Relaxed surfaces of MgCa2Te3 (P2/m)

Miller indices refer to the conventional cell with roughly a = 7.8 Å, b = 4.5 Å, c = 11.4 Å, beta = 103.2°. A slab's termination, or an adsorbate's site, needn't be the most stable one. Unless it was free, the lattice is the bulk crystal's, which may come from another functional.

A (201) slab (16 Ca, 8 Mg and 24 Te atoms), relaxed in r2SCAN+rVV10:
48
Lattice="4.4726 0 0 0 26.2533 0 0 0 26.4641" pbc="T T F"
Te 2.236 25.216 7.69
Te 0 12.164 7.974
Mg 0 23.611 8.15
Te 2.236 3.418 8.23
Te 0 16.572 8.247
Ca 0 1.183 8.268
Ca 2.236 14.33 8.299
Te 2.236 7.893 8.436
Te 0 20.942 8.434
Ca 2.236 18.784 8.505
Ca 0 5.605 8.582
Mg 0 9.601 8.966
Mg 0 12.538 10.748
Te 0 1.047 11.342
Te 2.236 14.122 11.43
Ca 0 16.381 11.449
Ca 2.236 3.277 11.455
Te 2.236 18.634 11.631
Ca 0 20.857 11.569
Te 0 5.501 11.664
Ca 2.236 7.793 11.678
Te 0 9.963 11.788
Te 2.236 23.182 11.766
Mg 0 24.74 12.356
Mg 0 1.514 14.108
Te 2.236 3.071 14.699
Te 0 16.29 14.676
Te 2.236 7.619 14.833
Ca 2.236 18.46 14.786
Te 0 20.753 14.8
Ca 0 5.397 14.895
Ca 0 9.872 15.015
Te 2.236 12.132 15.034
Ca 2.236 22.976 15.009
Te 0 25.206 15.122
Mg 0 13.715 15.716
Mg 0 16.653 17.498
Ca 0 20.649 17.882
Te 0 5.311 18.03
Ca 2.236 7.469 17.96
Te 2.236 18.36 18.029
Te 0 9.681 18.217
Ca 2.236 11.923 18.165
Te 2.236 22.835 18.235
Ca 0 25.07 18.196
Mg 0 2.643 18.314
Te 0 14.09 18.49
Te 2.236 1.037 18.775

A (100) slab (16 Ca, 8 Mg and 24 Te atoms), relaxed in r2SCAN+rVV10 with the first 22 atoms held:
48
Lattice="8.9451 0 0 0 11.5215 0 0 0 30.0727" pbc="T T F"
Mg 0 1.188 11.793
Mg 4.473 1.188 11.793
Te 0 9.963 12.04
Te 4.473 9.963 12.04
Te 2.236 2.562 12.767
Te 6.709 2.562 12.767
Ca 0 4.705 13.521
Ca 4.473 4.705 13.521
Te 2.236 6.815 14.278
Te 6.709 6.815 14.278
Ca 0 8.925 15.036
Ca 4.473 8.925 15.036
Te 2.236 11.068 15.79
Te 6.709 11.068 15.79
Te 0 3.667 16.517
Te 4.473 3.667 16.517
Mg 0 0.92 16.763
Mg 4.473 0.92 16.763
Ca 2.236 5.749 17.282
Ca 6.709 5.749 17.282
Te 0 7.869 18.042
Te 4.473 7.869 18.042
Ca 0 7.265 7.846
Te 2.225 9.1 8.214
Te 6.72 9.1 8.214
Te 4.473 1.597 8.983
Te 0 1.731 8.993
Mg 4.473 10.387 9.223
Mg 0 10.519 9.212
Ca 2.312 3.574 9.881
Ca 6.633 3.574 9.881
Te 0 5.735 10.413
Te 4.473 5.754 10.498
Ca 2.274 7.905 11.235
Ca 6.672 7.905 11.235
Ca 2.191 9.997 18.873
Ca 6.755 9.997 18.873
Mg 0 3.242 19.313
Mg 4.473 3.352 19.317
Te 0 0.544 19.557
Te 4.473 0.597 19.595
Te 2.221 4.648 20.363
Te 6.725 4.648 20.363
Ca 4.473 6.869 20.942
Ca 0 6.915 20.957
Te 2.229 8.795 21.871
Te 6.716 8.795 21.871
Ca 4.473 10.621 22.198
